Relaxed point defects in SeO2 (Pmc21)

Each is one defect in a periodic cell, named by the atoms that it adds and removes. Nearby atoms may have rearranged, and its site needn't be the most stable one. Unless it was free, the lattice is the bulk crystal's, which may come from another functional.

Br in place of one Se atom (BrO64Se31, charge -1), loosely relaxed in r2SCAN+rVV10:
96
Lattice="-10.1614 0 0 -5.0807 8.9926 0 0 0 -14.6021" pbc="T T T"
Se -10.089 4.494 -14.57
Se -5.001 4.502 -14.527
Se -5.149 8.986 -14.54
O -7.743 4.385 -13.295
O -2.677 4.414 -13.284
O -12.546 8.905 -13.298
O -7.526 8.907 -13.314
O -6.324 2.648 -12.114
O -11.404 2.671 -12.126
O -14.018 7.189 -12.136
O -8.945 7.168 -12.138
O -8.88 2.45 -12.007
O -3.805 2.474 -12.012
O -11.468 6.935 -12.011
O -6.381 6.974 -12.034
Se -7.686 3.785 -11.771
Se -2.608 3.798 -11.767
Se -12.633 8.299 -11.78
Se -7.58 8.299 -11.791
O -10.31 0.504 -11.153
O -10.039 4.991 -11.181
O -4.975 5.017 -11.172
O -5.196 0.503 -11.142
Se -10.101 6.592 -10.859
Se -5.028 6.619 -10.863
Se -10.24 2.105 -10.845
Se -5.149 2.106 -10.836
O -7.762 6.547 -9.655
O -2.44 2.046 -9.635
O -7.489 2.053 -9.604
O -12.874 6.579 -9.631
O -8.901 3.821 -8.51
O -3.806 3.865 -8.513
O -11.432 4.009 -8.461
O -11.485 8.345 -8.475
O -6.396 8.348 -8.506
O -8.956 8.498 -8.474
O -6.341 4.023 -8.409
O -14.017 8.537 -8.382
Se -7.525 2.71 -8.097
Se -2.456 2.709 -8.13
Se -12.836 7.196 -8.108
Se -7.772 7.205 -8.147
O -10.06 6.032 -7.769
O -10.336 1.535 -7.691
O -5.221 1.531 -7.697
O -4.958 6.046 -7.719
Se -10.08 4.46 -7.305
Se -4.972 4.465 -7.28
Se -10.283 8.943 -7.267
Se -5.235 8.943 -7.273
O -7.942 4.712 -6.213
O -7.364 0.001 -6.1
O -2.528 0.119 -6.11
O -2.717 4.589 -6.06
O -3.887 1.948 -5.008
O -6.265 6.15 -4.963
O -11.33 6.331 -4.988
O -8.891 1.716 -4.911
O -6.242 3.085 -4.937
O -1.295 2.003 -4.834
O -8.801 6.633 -4.771
O -3.724 6.577 -4.734
Se -2.616 0.778 -4.601
Se -7.717 5.15 -4.64
Br -7.514 0.503 -4.48
Se -12.76 5.159 -4.518
O -5.351 8.415 -3.976
O -9.979 3.888 -3.941
O -10.344 8.514 -3.95
Se -5.087 2.764 -3.8
Se -10.09 2.28 -3.66
O -4.367 4.278 -3.662
Se -10.235 6.881 -3.71
Se -5.152 6.835 -3.647
O -7.771 2.303 -2.385
O -2.535 2.403 -2.358
O -7.501 6.834 -2.351
O -12.595 6.897 -2.302
O -3.786 0.472 -1.168
O -6.331 0.576 -1.209
O -1.244 0.554 -1.167
O -8.882 5.041 -1.183
O -8.869 0.371 -1.076
O -11.429 4.929 -1.092
O -6.336 4.891 -1.098
O -3.802 5.131 -1.1
Se -7.684 1.717 -0.859
Se -2.559 1.773 -0.859
Se -7.541 6.215 -0.841
Se -12.605 6.278 -0.793
O -10.204 7.432 -0.358
O -10.077 2.899 -0.341
O -4.922 2.92 -0.332
O -5.203 7.391 -0.291
Se -5.094 0.036 -0.007

Br in place of one Se atom (BrO64Se31, atomic moments summing to 0.9 μB), loosely relaxed in r2SCAN+rVV10:
96
Lattice="-10.1614 0 0 -5.0807 8.9926 0 0 0 -14.6021" pbc="T T T"
Se -4.997 4.534 -14.594
Se -0.079 0 -14.532
O -2.612 4.407 -13.355
O -7.732 4.364 -13.345
O -12.532 8.916 -13.317
O -7.542 8.896 -13.34
O -11.387 2.637 -12.165
O -6.306 2.625 -12.159
O -8.924 7.127 -12.155
O -14 7.188 -12.162
O -3.783 2.492 -12.082
O -6.363 6.978 -12.075
O -8.858 2.428 -12.043
O -11.454 6.936 -12.038
Se -7.657 3.769 -11.822
Se -2.564 3.802 -11.833
Se -12.625 8.301 -11.804
Se -7.584 8.283 -11.818
O -10.287 0.489 -11.163
O -5.134 0.507 -11.167
O -10.054 4.964 -11.206
O -4.966 5.008 -11.22
Se -10.211 2.095 -10.881
Se -5.102 2.116 -10.891
Se -10.105 6.565 -10.89
Se -5.026 6.607 -10.905
O -7.688 6.492 -9.662
O -2.475 2.04 -9.646
O -7.485 2.064 -9.62
O -12.81 6.542 -9.636
O -8.894 3.836 -8.489
O -3.809 3.865 -8.479
O -11.434 3.98 -8.453
O -6.349 8.318 -8.512
O -11.447 8.362 -8.479
O -8.89 8.443 -8.491
O -6.345 4.018 -8.373
O -13.959 8.507 -8.392
Se -7.676 7.141 -8.159
Se -7.544 2.697 -8.111
Se -2.482 2.682 -8.138
Se -12.764 7.169 -8.125
O -10.282 1.502 -7.686
O -5.128 1.498 -7.703
O -10.081 6.013 -7.722
O -4.958 6.03 -7.656
Se -10.111 4.432 -7.294
Se -10.176 8.903 -7.316
Se -5.169 8.908 -7.285
Se -4.986 4.443 -7.25
O -2.492 0.074 -6.088
O -7.901 4.665 -6.086
O -7.536 0.019 -5.957
O -2.665 4.597 -6.032
O -3.851 1.875 -4.953
O -6.328 6.256 -4.896
O -11.392 6.361 -4.891
O -8.942 1.831 -4.839
O -1.299 1.983 -4.795
O -6.295 2.615 -4.813
O -8.876 6.645 -4.731
O -3.781 6.563 -4.735
Se -2.577 0.701 -4.571
Se -7.76 5.228 -4.551
Se -12.77 5.191 -4.501
Br -7.657 0.655 -4.437
O -5.274 8.462 -3.913
O -10.381 8.569 -3.925
O -10.129 3.953 -3.846
O -4.602 4.194 -3.82
Se -5.019 2.589 -3.697
Se -5.162 6.863 -3.607
Se -10.283 6.957 -3.619
Se -10.227 2.358 -3.545
O -7.799 2.314 -2.382
O -2.494 2.441 -2.363
O -7.518 6.905 -2.329
O -12.617 6.976 -2.33
O -3.795 0.535 -1.187
O -6.34 0.613 -1.203
O -1.254 0.577 -1.16
O -11.419 5.017 -1.158
O -8.877 5.069 -1.205
O -3.794 5.153 -1.186
O -8.881 0.395 -1.061
O -6.339 4.935 -1.139
Se -2.551 1.801 -0.856
Se -7.697 1.739 -0.847
Se -7.55 6.246 -0.832
Se -12.627 6.322 -0.827
O -10.121 2.945 -0.403
O -4.925 2.954 -0.407
O -10.19 7.472 -0.392
O -5.206 7.405 -0.311
Se -5.088 0.07 -0.011
Se -10.111 4.535 -0.007

Br in place of one Se atom (BrO64Se31, charge -2, atomic moments summing to 0.9 μB), loosely relaxed in r2SCAN+rVV10:
96
Lattice="-10.1614 0 0 -5.0807 8.9926 0 0 0 -14.6021" pbc="T T T"
O -5.829 7.202 -14.592
O -7.728 4.565 -13.25
O -2.593 4.573 -13.298
O -12.603 8.988 -13.313
O -2.499 0.061 -13.194
O -8.893 2.569 -12.061
O -3.825 2.628 -12.095
O -11.435 2.697 -12.128
O -6.35 2.69 -12.146
O -14.023 7.21 -12.122
O -8.94 7.182 -12.068
O -11.473 7.031 -12.021
O -6.415 7.044 -11.926
Se -7.663 3.886 -11.78
Se -2.571 3.91 -11.809
Se -12.678 8.379 -11.811
Se -7.632 8.392 -11.72
O -5.126 0.595 -11.154
O -10.255 0.579 -11.136
O -10.122 5.047 -11.14
O -5.014 5.075 -11.128
Se -10.212 2.192 -10.888
Se -5.114 2.209 -10.904
Se -10.159 6.658 -10.847
Se -5.054 6.685 -10.837
O -7.55 2.033 -9.601
O -2.517 2.047 -9.618
O -12.777 6.575 -9.551
O -7.72 6.499 -9.535
O -8.903 3.856 -8.465
O -3.824 3.89 -8.465
O -6.362 8.35 -8.455
O -11.434 3.973 -8.443
O -6.355 3.98 -8.408
O -11.444 8.4 -8.401
O -13.987 8.528 -8.359
O -8.918 8.48 -8.402
Se -7.58 2.681 -8.1
Se -2.513 2.694 -8.115
Se -12.772 7.226 -8.051
Se -7.697 7.189 -8.056
O -10.29 1.545 -7.666
O -10.089 6.007 -7.657
O -5.145 1.546 -7.608
O -5.014 6.025 -7.644
Se -10.131 4.42 -7.262
Se -5.04 4.437 -7.252
Se -10.201 8.95 -7.209
Se -5.185 8.96 -7.23
O -2.425 0.099 -6.071
O -7.754 4.47 -6.027
O -2.641 4.492 -6.05
O -7.417 0.05 -5.944
O -11.356 6.211 -4.933
O -6.318 6.231 -4.917
O -8.858 1.777 -4.819
O -3.793 1.842 -4.834
O -1.201 1.964 -4.814
O -8.864 6.438 -4.82
O -3.803 6.415 -4.835
O -6.305 2.002 -4.643
Se -2.394 0.716 -4.529
Se -12.729 5.127 -4.529
Se -7.692 5.121 -4.512
Se -7.497 0.666 -4.416
O -5.196 8.44 -4.12
O -10.242 8.425 -4.015
O -9.985 3.937 -3.861
O -4.897 3.965 -3.811
Se -5.141 6.87 -3.681
Se -10.213 6.84 -3.632
Se -9.987 2.342 -3.493
Se -4.911 2.358 -3.508
O -12.437 6.946 -2.655
O -8.004 2.449 -2.466
O -2.502 2.425 -2.395
O -7.586 6.844 -2.411
O -6.27 0.447 -1.415
O -14.132 8.339 -1.356
O -1.132 0.56 -1.345
O -8.98 4.987 -1.27
O -3.893 5.486 -1.343
O -3.66 0.424 -1.248
O -6.429 4.902 -1.171
O -11.571 5.093 -1.214
Se -12.65 6.583 -1.053
Se -2.442 1.707 -0.905
Se -7.669 6.236 -0.879
Br -7.873 2.108 -0.755
O -4.715 3.113 -0.545
O -10.149 7.394 -0.446
O -10.418 3.033 -0.34
Se -5.146 0.056 -0.221
Se -5.081 8.687 -0.152
Se -10.287 4.649 -0.076
Se -4.989 4.665 -0.121

Br in place of one Se atom (BrO64Se31, charge -3), loosely relaxed in r2SCAN+rVV10:
96
Lattice="-10.1614 0 0 -5.0807 8.9926 0 0 0 -14.6021" pbc="T T T"
Se -9.985 0.176 -14.576
Se -5.183 4.648 -14.566
O -12.513 4.497 -13.225
O -12.89 8.724 -13.238
O -7.619 8.988 -13.24
O -7.537 4.544 -13.132
O -8.915 2.649 -12.071
O -3.822 2.738 -12.103
O -11.343 7.108 -12.084
O -6.268 7.157 -12.074
O -11.433 2.48 -11.986
O -6.366 2.489 -11.981
O -8.815 7.02 -11.968
O -13.926 6.791 -11.874
Se -7.576 3.818 -11.677
Se -2.442 3.841 -11.737
Se -12.747 8.18 -11.717
Se -7.609 8.346 -11.748
O -4.916 0.527 -11.21
O -10.055 0.482 -11.139
O -10.152 5.015 -11.08
O -5.29 4.947 -11.039
Se -5.003 2.121 -10.86
Se -10.093 2.087 -10.828
Se -10.143 6.628 -10.798
Se -5.167 6.556 -10.771
O -7.712 1.928 -9.613
O -2.643 2.022 -9.601
O -12.421 6.504 -9.606
O -7.519 6.483 -9.558
O -6.37 3.749 -8.479
O -11.432 3.821 -8.488
O -13.935 8.216 -8.522
O -8.902 3.882 -8.447
O -3.827 3.998 -8.417
O -8.843 8.295 -8.422
O -11.336 8.518 -8.414
O -6.301 8.452 -8.417
Se -7.717 2.575 -8.108
Se -2.637 2.678 -8.096
Se -12.425 7.214 -8.111
Se -7.492 7.154 -8.058
O -9.959 1.454 -7.771
O -4.834 1.56 -7.7
O -10.174 5.959 -7.699
O -5.266 5.954 -7.68
Se -10.213 4.377 -7.284
Se -5.196 4.371 -7.272
Se -15.061 8.866 -7.308
Se -4.781 0.02 -7.123
O -2.93 0.227 -6.176
O -12.898 8.977 -6.177
O -12.553 4.645 -6.137
O -7.608 4.641 -6.11
O -6.403 1.773 -5.066
O -9.019 1.929 -5.067
O -1.295 1.855 -5.031
O -3.935 6.284 -4.97
O -9.012 6.472 -5.006
O -6.474 6.672 -4.864
O -3.86 2.289 -4.85
O -11.552 6.594 -4.804
Se -7.751 0.711 -4.689
Se -2.892 0.995 -4.596
Se -12.69 5.216 -4.599
Se -7.62 5.279 -4.586
O -5.647 4.246 -4.171
O -10.287 4.001 -4.065
O -10.137 8.594 -4.077
O -4.949 8.493 -3.927
Se -10.258 2.382 -3.808
Se -5.111 6.891 -3.68
Se -10.128 7 -3.72
Se -5.986 2.763 -3.438
O -7.59 2.918 -3.067
O -13.048 6.767 -2.506
O -2.371 2.465 -2.401
O -7.734 6.974 -2.342
O -3.805 0.622 -1.367
O -11.21 8.387 -1.436
O -6.246 5.106 -1.254
O -11.355 5.32 -1.275
O -1.201 0.521 -1.136
O -8.725 0.799 -1.065
O -8.792 4.943 -1.069
O -3.702 4.852 -0.994
Se -2.492 1.774 -0.919
Se -12.803 6.336 -0.942
Se -7.707 6.389 -0.809
Br -7.378 1.95 -0.375
O -10.388 3.059 -0.362
O -4.868 7.573 -0.387
Se -10.133 8.775 -0.259
O -5.242 3 -0.113
O -9.398 7.229 -0.092
Se -10.209 4.635 -0.006

Br in place of one Se atom (BrO64Se31, charge +1), loosely relaxed in HSE06:
96
Lattice="-10.1614 0 0 -5.0807 8.9926 0 0 0 -14.6021" pbc="T T T"
Se -5.205 0.068 -14.536
Se -5.579 8.934 -14.221
O -7.772 4.33 -13.353
O -2.621 4.387 -13.338
O -7.271 8.806 -13.289
O -12.512 8.934 -13.328
O -11.38 2.618 -12.173
O -6.296 2.672 -12.17
O -8.815 7.21 -12.172
O -3.778 2.461 -12.089
O -11.361 7.02 -12.074
O -13.921 7.198 -12.128
O -8.861 2.406 -12.04
O -6.272 6.896 -11.951
Se -7.686 3.742 -11.841
Se -2.57 3.758 -11.843
Se -12.556 8.327 -11.822
Se -7.426 8.163 -11.692
O -9.997 5.044 -11.263
O -10.304 0.48 -11.2
O -5.19 0.526 -11.212
O -4.77 4.997 -11.181
Se -10.225 2.078 -10.916
Se -5.114 2.117 -10.927
Se -10.048 6.619 -10.925
Se -4.822 6.569 -10.83
O -7.457 2.109 -9.664
O -2.431 2.079 -9.668
O -12.812 6.604 -9.673
O -7.766 6.621 -9.708
O -8.87 3.858 -8.523
O -3.786 3.856 -8.506
O -11.407 4.003 -8.465
O -6.374 8.325 -8.521
O -11.458 8.367 -8.507
O -8.925 8.51 -8.457
O -6.321 4.057 -8.428
O -13.995 8.509 -8.442
Se -7.508 2.75 -8.171
Se -2.445 2.717 -8.171
Se -12.79 7.23 -8.159
Se -7.738 7.22 -8.185
O -10.31 1.505 -7.725
O -5.198 1.526 -7.7
O -10.04 6.015 -7.732
O -4.903 6.029 -7.708
Se -10.074 4.441 -7.34
Se -4.965 4.455 -7.316
Se -10.251 8.946 -7.319
Se -5.185 8.929 -7.331
O -7.491 0.135 -6.053
O -2.47 0.066 -6.089
O -7.806 4.605 -6.065
O -2.67 4.615 -6.047
O -8.941 1.847 -4.867
O -3.869 1.814 -4.902
O -6.348 6.301 -4.888
O -11.433 6.366 -4.87
O -1.323 1.974 -4.826
O -8.903 6.537 -4.773
O -3.822 6.535 -4.773
O -6.413 2.067 -4.717
Se -2.53 0.671 -4.583
Se -7.725 5.211 -4.561
Se -7.587 0.725 -4.545
Se -12.778 5.23 -4.545
O -10.126 3.948 -3.933
O -4.924 3.964 -3.905
O -10.299 8.493 -3.915
O -5.265 8.465 -3.944
Se -10.183 2.355 -3.662
Se -5.011 2.374 -3.634
Se -10.248 6.899 -3.634
Se -5.179 6.876 -3.648
O -2.638 2.339 -2.355
O -12.587 6.939 -2.324
O -7.518 6.882 -2.35
O -7.766 2.472 -2.232
O -6.382 0.678 -1.171
O -8.918 5.101 -1.225
O -3.837 5.2 -1.183
O -8.924 0.479 -1.095
O -6.36 4.942 -1.122
O -11.449 4.97 -1.132
O -3.877 0.495 -1.049
O -1.386 0.608 -0.977
Se -7.577 6.227 -0.867
Br -7.84 1.658 -0.849
Se -2.711 1.83 -0.821
Se -12.618 6.289 -0.838
O -10.071 2.957 -0.374
O -4.922 2.983 -0.417
O -10.315 7.493 -0.321
O -5.415 7.424 -0.156
Se -10.107 4.538 -0.02
Se -5.013 4.552 -0.013

Br in place of one Se atom (BrO64Se31, atomic moments summing to 0.9 μB), loosely relaxed in HSE06:
96
Lattice="-10.1614 0 0 -5.0807 8.9926 0 0 0 -14.6021" pbc="T T T"
Se -5.02 0.086 -14.513
O -7.759 4.365 -13.336
O -2.641 4.452 -13.339
O -7.704 8.911 -13.32
O -12.485 8.963 -13.276
O -11.44 2.659 -12.172
O -14.006 7.236 -12.192
O -8.904 2.467 -12.052
O -3.829 2.542 -12.094
O -6.346 2.642 -12.148
O -8.943 7.088 -12.099
O -6.39 7.055 -12.111
O -11.465 6.974 -12.019
Se -7.7 3.765 -11.828
Se -2.6 3.819 -11.847
Se -12.627 8.315 -11.797
Se -7.65 8.288 -11.816
O -4.993 5.083 -11.28
O -10.342 0.533 -11.198
O -5.149 0.541 -11.198
O -10.111 4.979 -11.187
Se -5.051 6.669 -10.974
Se -10.266 2.122 -10.924
Se -5.127 2.137 -10.925
Se -10.143 6.566 -10.874
O -2.485 2.088 -9.654
O -7.705 6.553 -9.65
O -7.518 2.073 -9.643
O -12.819 6.583 -9.628
O -8.892 3.852 -8.487
O -3.81 3.89 -8.481
O -11.46 8.375 -8.464
O -6.376 8.361 -8.486
O -8.92 8.456 -8.452
O -11.429 3.984 -8.435
O -6.343 3.995 -8.426
O -13.995 8.509 -8.412
Se -7.553 2.712 -8.153
Se -2.494 2.72 -8.158
Se -7.693 7.192 -8.158
Se -12.79 7.22 -8.137
O -10.29 1.513 -7.67
O -5.15 1.502 -7.668
O -10.069 5.993 -7.679
O -5 6.019 -7.663
Se -10.104 4.417 -7.305
Se -5.022 4.441 -7.297
Se -10.216 8.916 -7.304
Se -5.173 8.929 -7.301
O -7.512 0.14 -5.992
O -2.497 0.057 -6.047
O -7.767 4.571 -6.04
O -2.662 4.598 -6.025
O -3.842 1.834 -4.855
O -6.331 6.284 -4.873
O -11.41 6.351 -4.869
O -8.899 1.9 -4.788
O -1.28 1.934 -4.816
O -8.887 6.501 -4.781
O -3.806 6.525 -4.765
O -6.376 2.048 -4.667
Se -7.575 0.735 -4.487
Se -2.517 0.669 -4.543
Se -12.759 5.222 -4.528
Se -7.705 5.192 -4.54
O -5.253 8.465 -3.996
O -10.159 3.96 -3.905
O -4.917 3.974 -3.875
O -10.26 8.468 -3.903
Se -10.181 2.368 -3.619
Se -4.976 2.386 -3.583
Se -10.225 6.872 -3.625
Se -5.165 6.886 -3.647
O -2.593 2.414 -2.388
O -12.462 6.906 -2.399
O -7.497 6.863 -2.371
O -7.718 2.482 -2.181
O -1.294 0.596 -1.258
O -8.884 5.098 -1.223
O -3.79 5.24 -1.241
O -3.819 0.538 -1.128
O -6.359 0.645 -1.095
O -6.35 4.921 -1.108
O -11.414 4.959 -1.121
O -14.058 8.985 -1.121
Se -2.536 1.784 -0.887
Se -12.559 6.301 -0.892
Se -7.516 6.265 -0.857
Br -7.59 1.824 -0.7
O -10.029 2.944 -0.388
O -4.844 3.021 -0.414
O -5.546 7.277 -0.321
O -10.204 7.52 -0.31
Se -5.204 8.871 -0.068
Se -10.047 4.532 -0.029
Se -4.956 4.594 -0.037

Br in place of one Se atom (BrO64Se31, charge -1), loosely relaxed in HSE06:
96
Lattice="-10.1614 0 0 -5.0807 8.9926 0 0 0 -14.6021" pbc="T T T"
O -7.477 0.01 -13.322
O -2.473 0.024 -13.255
O -7.771 4.515 -13.275
O -2.652 4.532 -13.313
O -11.42 2.741 -12.168
O -14.02 7.277 -12.165
O -3.818 2.605 -12.075
O -6.339 2.756 -12.148
O -8.941 7.234 -12.113
O -8.882 2.552 -12.033
O -11.469 7.063 -12.038
O -6.409 7.054 -11.961
Se -7.697 3.875 -11.793
Se -2.594 3.89 -11.831
Se -12.653 8.384 -11.828
Se -7.602 8.385 -11.774
O -10.309 0.61 -11.179
O -5.19 0.632 -11.193
O -10.086 5.094 -11.19
O -4.954 5.126 -11.198
Se -10.248 2.204 -10.921
Se -5.139 2.227 -10.921
Se -10.131 6.686 -10.898
Se -5.023 6.716 -10.902
O -7.472 2.131 -9.617
O -2.457 2.122 -9.645
O -12.813 6.643 -9.611
O -7.784 6.566 -9.597
O -8.883 3.863 -8.456
O -3.803 3.893 -8.467
O -6.376 8.334 -8.48
O -11.415 4.021 -8.414
O -6.333 4.062 -8.371
O -11.451 8.406 -8.434
O -8.925 8.519 -8.406
O -13.996 8.56 -8.378
Se -2.466 2.741 -8.145
Se -7.517 2.754 -8.12
Se -7.74 7.219 -8.116
Se -12.795 7.265 -8.113
O -10.344 1.535 -7.688
O -5.175 1.551 -7.627
O -10.043 6.016 -7.636
O -4.933 6.047 -7.629
Se -10.088 4.438 -7.273
Se -4.976 4.47 -7.261
Se -10.234 8.965 -7.256
Se -5.209 8.957 -7.288
O -2.447 0.063 -6.061
O -7.407 0.079 -5.982
O -7.803 4.509 -5.994
O -2.672 4.555 -6.035
O -11.356 6.234 -4.882
O -6.297 6.18 -4.874
O -8.891 1.763 -4.85
O -3.821 1.783 -4.846
O -1.252 1.931 -4.797
O -3.773 6.482 -4.756
O -6.344 2.01 -4.659
O -8.841 6.484 -4.736
Se -7.519 0.68 -4.474
Se -2.455 0.657 -4.541
Se -7.7 5.142 -4.498
Se -12.747 5.167 -4.526
O -5.277 8.413 -4.107
O -10.043 3.881 -3.892
O -10.289 8.409 -3.911
O -4.877 3.923 -3.842
Se -5.157 6.864 -3.653
Se -10.081 2.292 -3.599
Se -4.944 2.333 -3.56
Se -10.223 6.82 -3.604
O -12.364 6.782 -2.51
O -2.579 2.316 -2.385
O -7.902 2.419 -2.408
O -7.389 6.866 -2.354
O -14.195 8.34 -1.404
O -1.281 0.462 -1.312
O -8.923 5.111 -1.321
O -3.825 5.289 -1.288
O -6.42 0.74 -1.197
O -3.841 0.454 -1.144
O -11.463 4.877 -1.118
O -6.386 4.866 -1.084
Se -12.556 6.305 -0.961
Se -2.526 1.644 -0.896
Br -7.788 1.925 -0.81
Se -7.487 6.275 -0.834
O -4.77 3.011 -0.475
O -9.935 2.94 -0.423
O -10.396 7.552 -0.392
Se -5.11 8.657 -0.217
Se -10.023 4.554 -0.106
Se -4.946 4.566 -0.069
O -5.793 7.133 -0.058
Se -5.218 0.14 -0.026

Br in place of one Se atom (BrO64Se31, charge -2, atomic moments summing to 0.9 μB), loosely relaxed in HSE06:
96
Lattice="-10.1614 0 0 -5.0807 8.9926 0 0 0 -14.6021" pbc="T T T"
O -2.595 4.552 -13.291
O -12.604 8.963 -13.299
O -2.503 0.044 -13.187
O -7.735 4.537 -13.247
O -3.828 2.633 -12.095
O -11.438 2.694 -12.12
O -6.353 2.701 -12.134
O -14.025 7.214 -12.106
O -8.938 7.184 -12.062
O -8.898 2.574 -12.048
O -11.469 7.042 -12.012
O -6.415 7.055 -11.924
Se -7.676 3.867 -11.789
Se -2.577 3.888 -11.821
Se -12.675 8.36 -11.812
Se -7.63 8.375 -11.728
O -5.14 0.618 -11.169
O -10.264 0.599 -11.143
O -10.113 5.069 -11.139
O -5.006 5.097 -11.138
Se -10.222 2.198 -10.906
Se -5.119 2.218 -10.928
Se -10.153 6.666 -10.867
Se -5.052 6.692 -10.858
O -7.542 2.075 -9.59
O -2.506 2.085 -9.608
O -7.734 6.541 -9.525
O -12.793 6.616 -9.545
O -8.901 3.86 -8.437
O -3.822 3.895 -8.441
O -11.434 3.978 -8.406
O -6.35 3.984 -8.384
O -11.447 8.41 -8.386
O -6.368 8.358 -8.426
O -8.923 8.487 -8.375
O -13.992 8.532 -8.335
Se -7.57 2.713 -8.102
Se -2.509 2.721 -8.116
Se -7.709 7.22 -8.058
Se -12.778 7.258 -8.058
O -10.296 1.538 -7.653
O -5.146 1.538 -7.597
O -10.089 5.995 -7.638
O -5.014 6.016 -7.628
Se -10.123 4.42 -7.262
Se -5.032 4.441 -7.254
Se -10.215 8.955 -7.214
Se -5.193 8.966 -7.232
O -2.408 0.112 -6.05
O -7.75 4.482 -6.008
O -2.658 4.506 -6.031
O -7.39 0.079 -5.94
O -11.37 6.212 -4.919
O -6.33 6.226 -4.89
O -8.844 1.764 -4.807
O -3.772 1.832 -4.821
O -1.184 1.955 -4.793
O -8.873 6.415 -4.807
O -3.81 6.414 -4.82
O -6.284 1.993 -4.632
Se -2.381 0.725 -4.524
Se -12.746 5.146 -4.531
Se -7.696 5.127 -4.509
Se -7.474 0.682 -4.423
O -5.213 8.411 -4.121
O -10.244 8.394 -4.031
O -9.964 3.906 -3.88
O -4.876 3.941 -3.826
Se -10.223 6.823 -3.652
Se -5.15 6.855 -3.691
Se -9.973 2.327 -3.517
Se -4.893 2.349 -3.526
O -12.435 6.931 -2.66
O -8 2.431 -2.481
O -2.498 2.381 -2.406
O -7.583 6.808 -2.406
O -6.243 0.472 -1.404
O -14.155 8.307 -1.365
O -3.665 0.43 -1.259
O -1.146 0.531 -1.344
O -8.988 4.983 -1.266
O -3.892 5.49 -1.342
O -6.431 4.906 -1.155
O -11.57 5.114 -1.22
Se -12.653 6.575 -1.076
Se -2.441 1.668 -0.93
Se -7.671 6.204 -0.89
Br -7.859 2.093 -0.798
O -4.71 3.139 -0.559
O -10.146 7.406 -0.464
O -10.423 3.05 -0.354
Se -5.127 0.049 -0.236
Se -5.098 8.662 -0.183
Se -10.297 4.649 -0.101
Se -4.981 4.674 -0.145
O -5.852 7.202 -0.029

Br in place of one Se atom (BrO64Se31, charge -3), relaxed in HSE06:
96
Lattice="-10.1614 0 0 -5.0807 8.9926 0 0 0 -14.6021" pbc="T T T"
Se -9.974 0.163 -14.595
O -12.504 4.482 -13.217
O -12.891 8.694 -13.229
O -7.608 8.969 -13.209
O -7.514 4.512 -13.135
O -8.889 2.64 -12.056
O -3.797 2.725 -12.097
O -11.351 7.1 -12.057
O -11.41 2.497 -11.974
O -6.34 2.5 -11.977
O -6.275 7.148 -12.039
O -13.929 6.788 -11.857
O -8.823 7.029 -11.947
Se -7.553 3.799 -11.69
Se -2.428 3.822 -11.746
Se -12.756 8.153 -11.721
Se -7.609 8.327 -11.734
O -4.9 0.549 -11.198
O -10.05 0.506 -11.137
O -10.153 5.031 -11.075
O -5.299 4.957 -11.038
Se -4.981 2.133 -10.877
Se -10.074 2.098 -10.839
Se -10.147 6.629 -10.802
Se -5.17 6.551 -10.773
O -7.701 1.969 -9.591
O -2.641 2.05 -9.575
O -12.398 6.537 -9.576
O -7.492 6.512 -9.529
O -11.436 3.825 -8.459
O -13.908 8.222 -8.496
O -6.372 3.76 -8.44
O -8.907 3.888 -8.421
O -3.838 3.993 -8.394
O -8.814 8.305 -8.395
O -11.316 8.53 -8.379
O -6.273 8.452 -8.389
Se -7.714 2.61 -8.101
Se -2.64 2.704 -8.087
Se -12.408 7.244 -8.097
Se -7.469 7.184 -8.045
O -9.937 1.443 -7.773
O -4.822 1.551 -7.69
O -5.264 5.947 -7.66
O -10.187 5.951 -7.684
Se -10.215 4.383 -7.284
Se -5.19 4.377 -7.265
Se -15.035 8.873 -7.31
Se -4.768 0.023 -7.126
O -7.838 0.004 -6.153
O -2.966 0.259 -6.167
O -12.56 4.655 -6.137
O -7.633 4.685 -6.094
O -6.443 1.81 -5.078
O -9.065 1.93 -5.084
O -1.329 1.825 -5.03
O -3.93 6.264 -4.96
O -9.004 6.49 -4.972
O -6.465 6.664 -4.851
O -3.87 2.3 -4.828
O -11.542 6.568 -4.814
Se -7.786 0.755 -4.695
Se -2.92 1.006 -4.604
Se -12.681 5.22 -4.613
Se -7.62 5.304 -4.578
O -5.695 4.251 -4.2
O -10.349 3.976 -4.098
O -10.164 8.588 -4.105
O -4.916 8.465 -3.949
Se -10.299 2.372 -3.84
Se -5.09 6.878 -3.704
Se -10.146 7.013 -3.738
Se -6.032 2.768 -3.499
O -7.62 2.897 -3.105
O -13.052 6.762 -2.529
O -2.348 2.409 -2.412
O -7.75 6.928 -2.335
O -3.763 0.577 -1.368
O -11.177 8.369 -1.443
O -6.262 5.1 -1.271
O -11.369 5.333 -1.278
O -1.181 0.505 -1.128
O -8.744 0.798 -1.082
O -8.821 4.928 -1.068
O -3.716 4.897 -1.015
Se -12.814 6.348 -0.973
Se -2.472 1.728 -0.942
Se -7.707 6.327 -0.824
Br -7.411 1.912 -0.409
O -10.441 3.08 -0.355
O -4.837 7.572 -0.388
Se -10.096 8.752 -0.288
O -5.226 3.014 -0.174
O -9.372 7.235 -0.099
Se -10.245 4.647 -0.031
Se -5.182 4.637 -0.005
